Relaxed surfaces of KY4Ge5 (Cmcm)

Miller indices refer to the conventional cell with roughly a = 4.4 Å, b = 56.5 Å, c = 3.9 Å. A slab's termination, or an adsorbate's site, needn't be the most stable one. Unless it was free, the lattice is the bulk crystal's, which may come from another functional.

A (010) slab (10 Ge, 2 K and 8 Y atoms), relaxed in r2SCAN:
20
Lattice="3.9514 0 0 0 4.3757 0 0 0 41.0443" pbc="T T F"
K 0.988 0 7.737
Ge 2.964 2.188 9.167
Ge 0.988 2.188 10.753
Y 2.964 0 11.24
Y 0.988 2.188 13.709
Ge 2.964 0 14.256
Ge 0.988 0 16.081
Y 2.964 2.188 16.65
Y 0.988 0 19.045
Ge 2.964 2.188 19.617
Ge 0.988 2.188 21.427
Y 2.964 0 21.999
Y 0.988 2.188 24.394
Ge 2.964 0 24.963
Ge 0.988 0 26.788
Y 2.964 2.188 27.336
Y 0.988 0 29.804
Ge 2.964 2.188 30.292
Ge 0.988 2.188 31.877
K 2.964 0 33.308

A (010) slab with K2 beyond the crystal's formula (20 Ge, 6 K and 16 Y atoms), relaxed in r2SCAN:
42
Lattice="4.3757 0 0 0 7.9027 0 0 0 46.1359" pbc="T T F"
K 0 0.999 6.203
K 2.188 2.956 10.157
K 2.188 6.925 10.156
Ge 0 0.989 11.722
Ge 0 4.941 11.71
Ge 0 2.97 13.311
Ge 0 6.911 13.311
Y 2.188 0.989 13.775
Y 2.188 4.94 13.782
Y 0 2.965 16.257
Y 0 6.915 16.257
Ge 2.188 0.989 16.804
Ge 2.188 4.94 16.81
Ge 2.188 2.964 18.627
Ge 2.188 6.916 18.626
Y 0 0.989 19.195
Y 0 4.94 19.198
Y 2.188 2.964 21.59
Y 2.188 6.915 21.59
Ge 0 0.988 22.163
Ge 0 4.939 22.164
Ge 0 2.963 23.973
Ge 0 6.915 23.972
Y 2.188 0.988 24.546
Y 2.188 4.939 24.546
Y 0 2.963 26.941
Y 0 6.914 26.938
Ge 2.188 0.987 27.509
Ge 2.188 4.939 27.51
Ge 2.188 2.963 29.332
Ge 2.188 6.914 29.326
Y 0 0.986 29.879
Y 0 4.94 29.879
Y 2.188 2.962 32.361
Y 2.188 6.914 32.354
Ge 0 0.981 32.825
Ge 0 4.943 32.825
Ge 0 2.962 34.414
Ge 0 6.913 34.426
K 2.188 0.995 35.979
K 2.188 4.929 35.98
K 0 2.953 39.932

A (010) slab with Ge3KY4 beyond the crystal's formula (38 Ge, 8 K and 32 Y atoms), relaxed in r2SCAN:
78
Lattice="3.9514 0 0 0 8.7514 0 0 0 69.0744" pbc="T T F"
K 0.988 4.5 7.854
K 0.988 8.628 7.854
Ge 2.964 2.188 9.201
Ge 0.988 2.19 10.824
Ge 0.988 6.566 10.766
Y 2.964 4.463 11.23
Y 2.964 8.668 11.231
Y 0.988 2.19 13.723
Y 0.988 6.566 13.703
Ge 2.964 0.012 14.269
Ge 2.964 4.368 14.269
Ge 0.988 0.004 16.088
Ge 0.988 4.376 16.088
Y 2.964 6.566 16.649
Y 2.964 2.19 16.656
Y 0.988 0.003 19.045
Y 0.988 4.377 19.045
Ge 2.964 2.19 19.622
Ge 2.964 6.566 19.62
Ge 0.988 2.19 21.43
Ge 0.988 6.566 21.427
Y 2.964 0.003 22.001
Y 2.964 4.377 22.001
Y 0.988 2.19 24.397
Y 0.988 6.565 24.395
Ge 2.964 0.001 24.963
Ge 2.964 4.378 24.963
Ge 0.988 0.002 26.785
Ge 0.988 4.377 26.785
Y 2.964 2.19 27.338
Y 2.964 6.565 27.336
Y 0.988 0.002 29.799
Y 0.988 4.377 29.799
Ge 2.964 2.189 30.288
Ge 2.964 6.565 30.288
Ge 0.988 2.189 31.879
Ge 0.988 6.565 31.878
K 2.964 0.001 33.265
K 2.964 4.377 33.265
K 0.988 2.187 35.81
K 0.988 6.562 35.81
Ge 2.964 4.374 37.196
Ge 2.964 8.75 37.195
Ge 0.988 4.374 38.787
Ge 0.988 8.75 38.786
Y 2.964 2.186 39.276
Y 2.964 6.562 39.276
Y 0.988 4.374 41.739
Y 0.988 8.75 41.737
Ge 2.964 2.186 42.29
Ge 2.964 6.562 42.29
Ge 0.988 2.186 44.111
Ge 0.988 6.561 44.111
Y 2.964 4.374 44.68
Y 2.964 8.749 44.677
Y 0.988 2.185 47.073
Y 0.988 6.562 47.073
Ge 2.964 4.374 47.647
Ge 2.964 8.749 47.644
Ge 0.988 4.373 49.454
Ge 0.988 8.749 49.453
Y 2.964 2.184 50.029
Y 2.964 6.562 50.029
Y 0.988 4.373 52.425
Y 0.988 8.749 52.418
Ge 2.964 2.184 52.986
Ge 2.964 6.563 52.986
Ge 0.988 2.176 54.806
Ge 0.988 6.571 54.806
Y 2.964 4.373 55.371
Y 2.964 8.749 55.351
Y 0.988 2.271 57.844
Y 0.988 6.476 57.844
Ge 2.964 4.373 58.309
Ge 2.964 8.749 58.25
Ge 0.988 0 59.873
K 2.964 2.312 61.221
K 2.964 6.439 61.22

A (010) slab with GeK beyond the crystal's formula (16 Ge, 4 K and 12 Y atoms), relaxed in r2SCAN:
32
Lattice="3.9514 0 0 0 4.3757 0 0 0 57.2193" pbc="T T F"
K 0.988 0 7.135
Ge 2.964 2.188 8.563
Ge 0.988 2.188 10.15
Y 2.964 0 10.639
Y 0.988 2.188 13.104
Ge 2.964 0 13.655
Ge 0.988 0 15.477
Y 2.964 2.188 16.046
Y 0.988 0 18.446
Ge 2.964 2.188 19.015
Ge 0.988 2.188 20.835
Y 2.964 0 21.389
Y 0.988 2.188 23.848
Ge 2.964 0 24.342
Ge 0.988 0 25.933
K 2.964 2.188 27.321
K 0.988 0 29.898
Ge 2.964 2.188 31.287
Ge 0.988 2.188 32.877
Y 2.964 0 33.371
Y 0.988 2.188 35.83
Ge 2.964 0 36.384
Ge 0.988 0 38.205
Y 2.964 2.188 38.773
Y 0.988 0 41.173
Ge 2.964 2.188 41.743
Ge 0.988 2.188 43.564
Y 2.964 0 44.115
Y 0.988 2.188 46.58
Ge 2.964 0 47.069
Ge 0.988 0 48.656
K 2.964 2.188 50.085

A (010) slab with K2 beyond the crystal's formula (10 Ge, 4 K and 8 Y atoms), relaxed in r2SCAN:
22
Lattice="3.9514 0 0 0 4.3757 0 0 0 46.1359" pbc="T T F"
K 2.964 0 6.329
K 0.988 2.188 10.162
Ge 2.964 0 11.715
Ge 0.988 0 13.311
Y 2.964 2.188 13.78
Y 0.988 0 16.256
Ge 2.964 2.188 16.807
Ge 0.988 2.188 18.626
Y 2.964 0 19.197
Y 0.988 2.188 21.59
Ge 2.964 0 22.163
Ge 0.988 0 23.973
Y 2.964 2.188 24.546
Y 0.988 0 26.939
Ge 2.964 2.188 27.51
Ge 0.988 2.188 29.329
Y 2.964 0 29.88
Y 0.988 2.188 32.356
Ge 2.964 0 32.825
Ge 0.988 0 34.421
K 2.964 2.188 35.974
K 0.988 0 39.807
